Relaxed structures: I41/amd MoB(001) on Fm-3m Cu(111)

3 cells of MoB(001) on 5 of Cu(111), with [1-10] along [1-21]; the film is strained by −0.8% and −4.5% in the plane and +2.6% along its normal. The learned potential PET-MAD placed the film on the substrate, for up to three pairs of terminations. DFT then relaxed up to 6 Å on each side of the interface, with the rest of the substrate held and the rest of the film rigid, and the same atoms of each slab alone.

The interface (18 B, 30 Cu and 18 Mo atoms), relaxed in r2SCAN+rVV10:
66
Lattice="0 4.3716 0 -6.3098 -2.1858 0 0 0 38.4" pbc="T T F"
Cu -5.047 -1.462 7.511
Cu -3.785 0.724 7.511
Cu -1.261 0.724 7.511
Cu -2.523 2.909 7.511
Cu 0.001 2.909 7.511
Cu -3.786 -0.734 9.539
Cu -5.048 1.452 9.539
Cu -2.524 1.452 9.539
Cu 0 1.452 9.539
Cu -1.262 3.638 9.539
Cu -6.305 -2.184 11.571
Cu -5.043 0.002 11.571
Cu -2.519 0.002 11.571
Cu -3.781 2.188 11.571
Cu -1.257 2.188 11.571
Cu -5.05 -1.452 13.601
Cu -3.788 0.732 13.609
Cu -1.266 0.726 13.627
Cu -2.522 2.911 13.624
Cu -0.005 2.916 13.615
Cu -3.783 -0.725 15.647
Cu -5.052 1.483 15.635
Cu -6.308 -0.731 15.652
Cu -2.545 1.448 15.68
Cu -1.253 3.64 15.682
Cu -5.03 0.06 17.646
Cu -2.473 -0.037 17.733
Cu -1.3 2.142 17.678
Cu -6.3 -2.171 17.774
Cu -3.835 2.23 17.752
B -5.19 1.13 19.451
B -0.988 1.081 19.465
B -3.088 3.285 19.489
Mo -5.189 -1.076 20.041
Mo -0.989 3.286 20.048
Mo -3.087 1.103 20.052
Mo -5.191 1.104 21.862
Mo -0.986 1.105 21.865
Mo -3.089 3.29 21.872
B -5.191 -1.081 22.6
B -3.089 1.104 22.605
B -0.986 3.29 22.601
B -4.14 0.012 23.624
B -6.243 2.196 23.622
B -2.038 2.196 23.625
Mo -6.244 0.011 24.362
Mo -2.036 0.012 24.368
Mo -4.142 2.195 24.369
Mo -4.14 0.01 26.182
Mo -6.244 2.196 26.182
Mo -2.037 2.196 26.182
B -6.244 0.01 26.916
B -2.038 0.01 26.916
B -4.141 2.196 26.916
B -5.193 -1.082 27.965
B -3.09 1.104 27.965
B -0.987 3.29 27.965
Mo -5.193 1.104 28.652
Mo -0.986 1.104 28.652
Mo -3.089 3.29 28.652
Mo -5.194 -1.077 30.59
Mo -3.09 1.109 30.59
Mo -0.987 3.295 30.59
B -5.194 1.11 30.929
B -0.987 1.11 30.929
B -3.09 3.296 30.929

The strained slab of I41/amd MoB(001) alone (18 B and 18 Mo atoms), relaxed in r2SCAN+rVV10:
36
Lattice="0 4.3716 0 -6.3098 -2.1858 0 0 0 25.6" pbc="T T F"
B -5.196 1.099 7.101
B -0.989 1.099 7.101
B -3.092 3.285 7.101
Mo -5.196 -1.086 7.542
Mo -3.092 1.1 7.542
Mo -0.989 3.285 7.542
Mo -5.196 1.099 9.411
Mo -0.989 1.099 9.411
Mo -3.092 3.285 9.411
B -5.196 -1.087 10.124
B -3.092 1.099 10.124
B -0.989 3.285 10.124
B -4.144 0.006 11.16
B -6.247 2.192 11.16
B -2.041 2.192 11.16
Mo -6.247 0.006 11.896
Mo -2.041 0.006 11.896
Mo -4.144 2.192 11.896
Mo -4.144 0.006 13.708
Mo -6.247 2.192 13.708
Mo -2.041 2.192 13.708
B -6.248 0.006 14.442
B -2.042 0.006 14.442
B -4.145 2.192 14.442
B -5.197 -1.086 15.491
B -3.094 1.099 15.491
B -0.99 3.285 15.491
Mo -5.196 1.1 16.178
Mo -0.99 1.099 16.178
Mo -3.093 3.285 16.178
Mo -5.197 -1.081 18.116
Mo -3.094 1.105 18.116
Mo -0.991 3.291 18.116
B -5.197 1.106 18.455
B -0.991 1.106 18.455
B -3.094 3.292 18.455
